Relaxed surfaces of ScYSeS (R3m)

Miller indices refer to the conventional cell with roughly a = 3.8 Å, c = 19.9 Å. A slab's termination, or an adsorbate's site, needn't be the most stable one. Unless it was free, the lattice is the bulk crystal's, which may come from another functional.

A (01-12) slab (3 S, 3 Sc, 3 Se and 3 Y atoms), relaxed in RPBE with the first 7 atoms held:
12
Lattice="3.8452 0 0 0 7.0734 0 0 0 23.2955" pbc="T T F"
Se 0 0.873 6.364
Sc 1.923 6.135 7.107
S 0 4.399 7.427
Y 1.923 2.461 7.994
Se 1.923 7.01 9.562
Sc 0 4.989 10.063
S 1.923 3.376 10.699
Y 0 1.465 11.269
Se 0 5.96 12.807
Sc 1.923 3.913 13.124
S 0 2.455 14.047
Y 1.923 0.567 14.188

A (01-12) slab (3 S, 3 Sc, 3 Se and 3 Y atoms), relaxed in RPBE with the first 7 atoms held:
12
Lattice="3.8452 0 0 0 7.0734 0 0 0 23.2955" pbc="T T F"
Y 1.923 0.564 6.628
S 0 2.449 6.768
Sc 1.923 3.914 7.674
Se 0 5.959 8.003
Y 0 1.458 9.562
S 1.923 3.376 10.097
Sc 0 4.989 10.733
Se 1.923 7.006 11.142
Y 1.923 2.461 12.773
S 0 4.397 13.351
Sc 1.923 6.135 13.622
Se 0 0.865 14.38

A (01-12) slab with N added as an adsorbate (1 N, 6 S, 6 Sc, 6 Se and 6 Y atoms), relaxed in RPBE with the first 14 atoms held:
25
Lattice="-7.6904 0 0 -3.8452 -7.0734 0 0 0 23.2955" pbc="T T F"
Se -7.69 -6.2 6.364
Se -3.845 -6.2 6.364
Sc -5.768 -0.938 7.107
Sc -1.923 -0.938 7.107
S -7.69 -2.674 7.427
S -3.845 -2.674 7.427
Y -9.613 -4.613 7.994
Y -5.768 -4.613 7.994
Se -5.768 -0.063 9.562
Se -1.923 -0.063 9.562
Sc -7.69 -2.085 10.063
Sc -3.845 -2.085 10.063
S -9.613 -3.698 10.699
S -5.768 -3.698 10.699
Y -7.69 -5.546 11.208
Y -3.845 -5.586 11.333
Se -3.843 -1.04 12.649
Se -7.689 -1.039 13.016
Sc -5.701 -3.053 13.077
Sc -1.987 -3.053 13.077
S -7.689 -4.473 13.843
S -3.844 -4.568 14.072
Y -9.328 -6.528 14.569
Y -6.05 -6.528 14.57
N -7.689 -7.037 15.668

A (01-12) slab with N added as an adsorbate (1 N, 6 S, 6 Sc, 6 Se and 6 Y atoms), relaxed in RPBE with the first 14 atoms held:
25
Lattice="-7.6904 0 0 -3.8452 -7.0734 0 0 0 23.2955" pbc="T T F"
Se -7.69 -6.2 6.364
Se -3.845 -6.2 6.364
Sc -5.768 -0.938 7.107
Sc -1.923 -0.938 7.107
S -7.69 -2.674 7.427
S -3.845 -2.674 7.427
Y -9.613 -4.613 7.994
Y -5.768 -4.613 7.994
Se -5.768 -0.063 9.562
Se -1.923 -0.063 9.562
Sc -7.69 -2.085 10.063
Sc -3.845 -2.085 10.063
S -9.613 -3.698 10.699
S -5.768 -3.698 10.699
Y -7.661 -5.577 11.249
Y -3.874 -5.577 11.249
Se -7.722 -1.085 12.72
Se -3.814 -1.085 12.72
Sc -1.923 -3.142 13.094
Y -5.768 -6.514 14.107
S -7.691 -4.629 14.065
S -3.844 -4.629 14.065
Sc -5.768 -2.728 14.065
Y -9.613 -6.643 14.438
N -5.768 -1.4 15.378

A (01-12) slab (6 S, 6 Sc, 6 Se and 6 Y atoms), relaxed in RPBE with the first 14 atoms held:
24
Lattice="-7.6904 0 0 -3.8452 -7.0734 0 0 0 23.2955" pbc="T T F"
Se -7.69 -6.2 6.364
Se -3.845 -6.2 6.364
Sc -5.768 -0.938 7.107
Sc -1.923 -0.938 7.107
S -7.69 -2.674 7.427
S -3.845 -2.674 7.427
Y -9.613 -4.613 7.994
Y -5.768 -4.613 7.994
Se -5.768 -0.063 9.562
Se -1.923 -0.063 9.562
Sc -7.69 -2.085 10.063
Sc -3.845 -2.085 10.063
S -9.613 -3.698 10.699
S -5.768 -3.698 10.699
Y -7.69 -5.611 11.27
Y -3.845 -5.61 11.269
Se -7.689 -1.118 12.805
Se -3.843 -1.117 12.805
Sc -5.767 -3.161 13.126
Sc -1.921 -3.162 13.126
S -7.689 -4.622 14.052
S -3.844 -4.62 14.052
Y -9.613 -6.512 14.185
Y -5.766 -6.512 14.186
